Relaxed structures from a DFT study of these cases:
- the reaction HfCl4 → HfCl3* + Cl* on bare W(110)
- HfCl4 adsorbed on bare W(110)

They can include metastable forms and reference structures, such as a clean host or a free molecule. Learned potentials proposed many of the starting structures, and made any amorphous part.

A slab (Cl4HfW64), relaxed in r2SCAN+rVV10 with the first 32 atoms held:
69
Lattice="10.9511 0 0 -3.6504 10.3248 0 0 0 25" pbc="T T F"
W 0.913 1.291 6
W 3.65 1.291 6
W 6.388 1.291 6
W 9.126 1.291 6
W 0 3.872 6
W 2.738 3.872 6
W 5.476 3.872 6
W 8.213 3.872 6
W -0.913 6.453 6
W 1.825 6.453 6
W 4.563 6.453 6
W 7.301 6.453 6
W -1.825 9.034 6
W 0.913 9.034 6
W 3.65 9.034 6
W 6.388 9.034 6
W 0 0 8.235
W 2.738 0 8.235
W 5.476 0 8.235
W 8.213 0 8.235
W -0.913 2.581 8.235
W 1.825 2.581 8.235
W 4.563 2.581 8.235
W 7.301 2.581 8.235
W -1.825 5.162 8.235
W 0.913 5.162 8.235
W 3.65 5.162 8.235
W 6.388 5.162 8.235
W -2.738 7.744 8.235
W 0 7.744 8.235
W 2.738 7.744 8.235
W 5.476 7.744 8.235
W 0.899 1.27 10.445
W 3.646 1.288 10.471
W 6.376 1.301 10.486
W 9.119 1.295 10.477
W -0.001 3.867 10.471
W 2.741 3.876 10.478
W 5.461 3.881 10.484
W 8.21 3.871 10.479
W -0.898 6.445 10.485
W 1.839 6.443 10.484
W 4.565 6.456 10.466
W 7.309 6.452 10.471
W -1.819 9.03 10.477
W 0.914 9.03 10.479
W 3.646 9.042 10.471
W 6.384 9.028 10.48
W 0.011 0.016 12.624
W 8.214 0.017 12.641
W 1.796 2.54 12.596
W 7.308 2.578 12.633
W 10.029 2.579 12.638
W 6.424 5.173 12.621
W 9.118 5.168 12.631
W -2.723 7.749 12.641
W -0.006 7.749 12.633
W 2.736 7.781 12.621
W 5.494 7.77 12.6
W -0.911 10.315 12.638
W 1.833 10.319 12.631
W 3.681 5.206 12.703
W 4.535 2.572 12.756
W 0.914 5.133 12.755
Hf 2.496 3.53 15.073
Cl 4.742 2.375 15.247
Cl 0.658 5.263 15.248
Cl 3.941 5.575 15.168
Cl 1.5 2.12 16.658

A slab (Cl4HfW64), relaxed in r2SCAN+rVV10 with the first 32 atoms held:
69
Lattice="10.9511 0 0 -3.6504 10.3248 0 0 0 25" pbc="T T F"
W 0.913 1.291 6
W 3.65 1.291 6
W 6.388 1.291 6
W 9.126 1.291 6
W 0 3.872 6
W 2.738 3.872 6
W 5.476 3.872 6
W 8.213 3.872 6
W -0.913 6.453 6
W 1.825 6.453 6
W 4.563 6.453 6
W 7.301 6.453 6
W -1.825 9.034 6
W 0.913 9.034 6
W 3.65 9.034 6
W 6.388 9.034 6
W 0 0 8.235
W 2.738 0 8.235
W 5.476 0 8.235
W 8.213 0 8.235
W -0.913 2.581 8.235
W 1.825 2.581 8.235
W 4.563 2.581 8.235
W 7.301 2.581 8.235
W -1.825 5.162 8.235
W 0.913 5.162 8.235
W 3.65 5.162 8.235
W 6.388 5.162 8.235
W -2.738 7.744 8.235
W 0 7.744 8.235
W 2.738 7.744 8.235
W 5.476 7.744 8.235
W 0.901 1.266 10.453
W 3.647 1.286 10.481
W 6.375 1.297 10.475
W 9.119 1.295 10.471
W 0.005 3.872 10.474
W 2.74 3.879 10.465
W 5.466 3.883 10.48
W 8.21 3.874 10.474
W -0.897 6.446 10.482
W 1.836 6.444 10.491
W 4.569 6.464 10.467
W 7.311 6.45 10.473
W -1.818 9.029 10.484
W 0.908 9.034 10.485
W 3.642 9.042 10.473
W 6.382 9.032 10.487
W 5.482 0.005 12.635
W 8.208 0.022 12.64
W 10.928 0.005 12.627
W 1.775 2.538 12.596
W 7.302 2.581 12.63
W 9.98 2.596 12.615
W 6.429 5.171 12.623
W 9.123 5.166 12.635
W -2.722 7.736 12.636
W -0.007 7.738 12.638
W 2.721 7.783 12.631
W 5.489 7.767 12.6
W 4.568 2.599 12.716
W 3.678 5.206 12.704
W -0.881 10.291 12.672
W 0.92 5.116 12.773
Cl 1.661 1.125 14.774
Hf 2.693 3.696 14.899
Cl 4.066 5.721 15.202
Cl 4.742 2.354 15.276
Cl 0.673 5.034 15.371

A slab (Cl4HfW64), relaxed in r2SCAN+rVV10 with the first 32 atoms held:
69
Lattice="10.9511 0 0 -3.6504 10.3248 0 0 0 25" pbc="T T F"
W 0.913 1.291 6
W 3.65 1.291 6
W 6.388 1.291 6
W 9.126 1.291 6
W 0 3.872 6
W 2.738 3.872 6
W 5.476 3.872 6
W 8.213 3.872 6
W -0.913 6.453 6
W 1.825 6.453 6
W 4.563 6.453 6
W 7.301 6.453 6
W -1.825 9.034 6
W 0.913 9.034 6
W 3.65 9.034 6
W 6.388 9.034 6
W 0 0 8.235
W 2.738 0 8.235
W 5.476 0 8.235
W 8.213 0 8.235
W -0.913 2.581 8.235
W 1.825 2.581 8.235
W 4.563 2.581 8.235
W 7.301 2.581 8.235
W -1.825 5.162 8.235
W 0.913 5.162 8.235
W 3.65 5.162 8.235
W 6.388 5.162 8.235
W -2.738 7.744 8.235
W 0 7.744 8.235
W 2.738 7.744 8.235
W 5.476 7.744 8.235
W 0.902 1.296 10.473
W 3.641 1.277 10.462
W 6.379 1.297 10.482
W 9.11 1.302 10.479
W 0 3.871 10.478
W 2.746 3.865 10.482
W 5.476 3.872 10.472
W 8.205 3.879 10.482
W -0.901 6.447 10.472
W 1.841 6.442 10.479
W 4.572 6.447 10.482
W 7.31 6.467 10.461
W -1.825 9.034 10.486
W 0.922 9.025 10.473
W 3.651 9.034 10.478
W 6.379 9.043 10.473
W 8.215 0.004 12.634
W 10.934 0.012 12.637
W 1.775 2.579 12.623
W 10.035 2.579 12.634
W -1.774 5.165 12.623
W 0.916 5.164 12.634
W 0.017 7.731 12.637
W 2.736 7.74 12.635
W -2.722 7.765 12.599
W 5.461 7.792 12.624
W -0.928 10.302 12.598
W 1.841 10.277 12.624
W 4.522 2.523 12.67
W 6.43 5.221 12.67
W 7.28 2.596 12.751
W 3.67 5.148 12.751
Hf 5.476 3.872 14.937
Cl 4.045 1.855 15.151
Cl 6.901 5.892 15.152
Cl 7.486 2.452 15.305
Cl 3.465 5.292 15.304

A slab (Cl4HfW64), relaxed in r2SCAN+rVV10 with the first 32 atoms held:
69
Lattice="10.9511 0 0 -3.6504 10.3248 0 0 0 25" pbc="T T F"
W 0.913 1.291 6
W 3.65 1.291 6
W 6.388 1.291 6
W 9.126 1.291 6
W 0 3.872 6
W 2.738 3.872 6
W 5.476 3.872 6
W 8.213 3.872 6
W -0.913 6.453 6
W 1.825 6.453 6
W 4.563 6.453 6
W 7.301 6.453 6
W -1.825 9.034 6
W 0.913 9.034 6
W 3.65 9.034 6
W 6.388 9.034 6
W 0 0 8.235
W 2.738 0 8.235
W 5.476 0 8.235
W 8.213 0 8.235
W -0.913 2.581 8.235
W 1.825 2.581 8.235
W 4.563 2.581 8.235
W 7.301 2.581 8.235
W -1.825 5.162 8.235
W 0.913 5.162 8.235
W 3.65 5.162 8.235
W 6.388 5.162 8.235
W -2.738 7.744 8.235
W 0 7.744 8.235
W 2.738 7.744 8.235
W 5.476 7.744 8.235
W 0.916 1.294 10.481
W 3.653 1.293 10.468
W 6.4 1.279 10.493
W 9.125 1.291 10.478
W -0.003 3.868 10.481
W 2.739 3.871 10.479
W 5.464 3.883 10.492
W 8.211 3.869 10.468
W 1.819 6.437 10.467
W -0.922 6.461 10.476
W 4.54 6.451 10.476
W 7.304 6.453 10.474
W -1.815 9.026 10.477
W 0.91 9.034 10.474
W 3.674 9.036 10.476
W 6.394 9.05 10.467
W 0.012 0.033 12.604
W 2.743 0.01 12.63
W 5.449 0.029 12.613
W 1.836 2.58 12.637
W 4.554 2.579 12.634
W 7.311 2.583 12.634
W 10.028 2.582 12.638
W 0.899 5.129 12.603
W 6.414 5.133 12.613
W 9.121 5.152 12.631
W 2.685 7.709 12.613
W 5.528 7.778 12.614
W -2.703 7.728 12.677
W -0.034 7.758 12.678
W 3.652 5.171 12.775
W 4.563 10.315 12.776
Hf 4.109 7.743 14.934
Cl 6.66 7.565 14.977
Cl 1.554 7.923 14.974
Cl 3.87 5.306 15.361
Cl 4.342 10.181 15.362

A slab (Cl4HfW64), relaxed in r2SCAN+rVV10 with the first 32 atoms held:
69
Lattice="10.9511 0 0 -3.6504 10.3248 0 0 0 25" pbc="T T F"
W 0.913 1.291 6
W 3.65 1.291 6
W 6.388 1.291 6
W 9.126 1.291 6
W 0 3.872 6
W 2.738 3.872 6
W 5.476 3.872 6
W 8.213 3.872 6
W -0.913 6.453 6
W 1.825 6.453 6
W 4.563 6.453 6
W 7.301 6.453 6
W -1.825 9.034 6
W 0.913 9.034 6
W 3.65 9.034 6
W 6.388 9.034 6
W 0 0 8.235
W 2.738 0 8.235
W 5.476 0 8.235
W 8.213 0 8.235
W -0.913 2.581 8.235
W 1.825 2.581 8.235
W 4.563 2.581 8.235
W 7.301 2.581 8.235
W -1.825 5.162 8.235
W 0.913 5.162 8.235
W 3.65 5.162 8.235
W 6.388 5.162 8.235
W -2.738 7.744 8.235
W 0 7.744 8.235
W 2.738 7.744 8.235
W 5.476 7.744 8.235
W 8.187 3.835 10.436
W -0.886 6.49 10.436
W 0.894 1.303 10.489
W 3.643 1.296 10.48
W 6.381 1.28 10.483
W 9.131 1.284 10.479
W 0.005 3.868 10.47
W 2.719 3.885 10.489
W 5.467 3.874 10.478
W 4.581 6.44 10.489
W 1.833 6.451 10.478
W 7.296 6.456 10.47
W -1.83 9.041 10.479
W 0.92 9.045 10.483
W 3.658 9.029 10.48
W 6.407 9.021 10.489
W -1.825 5.162 12.448
W 0 0 12.633
W 2.733 0.018 12.629
W 5.476 0 12.64
W 1.804 2.596 12.633
W 4.544 2.58 12.629
W 7.285 2.56 12.603
W 3.65 5.162 12.633
W 2.756 7.745 12.628
W 5.497 7.728 12.633
W 0.015 7.765 12.603
W 4.568 10.306 12.628
W 10.026 2.577 12.767
W 6.389 5.149 12.767
W 0.911 5.175 12.767
W -2.725 7.747 12.767
Hf 9.125 5.163 14.999
Cl 9.566 2.723 15.314
Cl 6.676 4.769 15.314
Cl 0.621 5.558 15.315
Cl -2.271 7.603 15.314

A slab (Cl4HfW64), relaxed in r2SCAN+rVV10 with the first 32 atoms held:
69
Lattice="10.9511 0 0 -3.6504 10.3248 0 0 0 25" pbc="T T F"
W 0.913 1.291 6
W 3.65 1.291 6
W 6.388 1.291 6
W 9.126 1.291 6
W 0 3.872 6
W 2.738 3.872 6
W 5.476 3.872 6
W 8.213 3.872 6
W -0.913 6.453 6
W 1.825 6.453 6
W 4.563 6.453 6
W 7.301 6.453 6
W -1.825 9.034 6
W 0.913 9.034 6
W 3.65 9.034 6
W 6.388 9.034 6
W 0 0 8.235
W 2.738 0 8.235
W 5.476 0 8.235
W 8.213 0 8.235
W -0.913 2.581 8.235
W 1.825 2.581 8.235
W 4.563 2.581 8.235
W 7.301 2.581 8.235
W -1.825 5.162 8.235
W 0.913 5.162 8.235
W 3.65 5.162 8.235
W 6.388 5.162 8.235
W -2.738 7.744 8.235
W 0 7.744 8.235
W 2.738 7.744 8.235
W 5.476 7.744 8.235
W 4.54 6.407 10.435
W 6.411 9.08 10.434
W 0.918 1.3 10.488
W 3.655 1.288 10.48
W 6.405 1.283 10.494
W 9.13 1.294 10.491
W -0.005 3.874 10.48
W 2.733 3.862 10.488
W 5.471 3.869 10.491
W 8.197 3.879 10.493
W 7.305 6.44 10.466
W -0.926 6.461 10.477
W 1.822 6.455 10.481
W -1.821 9.031 10.48
W 0.925 9.027 10.478
W 3.646 9.047 10.467
W 5.477 7.744 12.427
W 2.767 0.01 12.621
W 1.826 2.582 12.64
W 4.571 2.59 12.641
W 7.3 2.58 12.638
W 10.031 2.572 12.641
W -1.832 5.181 12.634
W 0.884 5.152 12.62
W 0 7.744 12.629
W 1.83 10.306 12.637
W -0.003 0.007 12.656
W 3.654 5.157 12.663
W 2.707 7.734 12.699
W -2.709 7.756 12.703
W 6.4 5.185 12.78
W 4.551 10.299 12.783
Hf 5.482 7.731 14.958
Cl 3.166 6.678 15.057
Cl 7.8 8.753 15.085
Cl 6.378 5.446 15.37
Cl 4.583 10.012 15.377

A slab (Cl4HfW64), relaxed in r2SCAN+rVV10 with the first 32 atoms held:
69
Lattice="10.9511 0 0 -3.6504 10.3248 0 0 0 25" pbc="T T F"
W 0.913 1.291 6
W 3.65 1.291 6
W 6.388 1.291 6
W 9.126 1.291 6
W 0 3.872 6
W 2.738 3.872 6
W 5.476 3.872 6
W 8.213 3.872 6
W -0.913 6.453 6
W 1.825 6.453 6
W 4.563 6.453 6
W 7.301 6.453 6
W -1.825 9.034 6
W 0.913 9.034 6
W 3.65 9.034 6
W 6.388 9.034 6
W 0 0 8.235
W 2.738 0 8.235
W 5.476 0 8.235
W 8.213 0 8.235
W -0.913 2.581 8.235
W 1.825 2.581 8.235
W 4.563 2.581 8.235
W 7.301 2.581 8.235
W -1.825 5.162 8.235
W 0.913 5.162 8.235
W 3.65 5.162 8.235
W 6.388 5.162 8.235
W -2.738 7.744 8.235
W 0 7.744 8.235
W 2.738 7.744 8.235
W 5.476 7.744 8.235
W 0.902 1.268 10.466
W 3.645 1.292 10.493
W 6.372 1.296 10.482
W 9.122 1.289 10.479
W 0.001 3.867 10.473
W 2.737 3.873 10.464
W 5.467 3.876 10.48
W 8.21 3.871 10.473
W 7.312 6.449 10.465
W -0.9 6.45 10.47
W 1.833 6.454 10.487
W 4.571 6.473 10.455
W -1.825 9.035 10.484
W 0.918 9.031 10.485
W 3.641 9.042 10.48
W 6.379 9.03 10.477
W 5.48 0.003 12.64
W 8.221 0.02 12.64
W 1.787 2.57 12.644
W 7.293 2.58 12.636
W 9.975 2.607 12.623
W 3.701 5.205 12.626
W 6.432 5.162 12.624
W 9.112 5.166 12.633
W -2.723 7.725 12.63
W -0.011 7.734 12.627
W 5.511 7.759 12.587
W 10.935 0.022 12.657
W 0.882 5.111 12.72
W 2.71 7.765 12.691
W -0.857 10.283 12.664
W 4.561 2.613 12.768
Cl 1.493 0.867 14.596
Hf 2.718 4.02 14.866
Cl 3.623 6.485 14.885
Cl 0.596 5.168 15.337
Cl 4.545 2.504 15.414
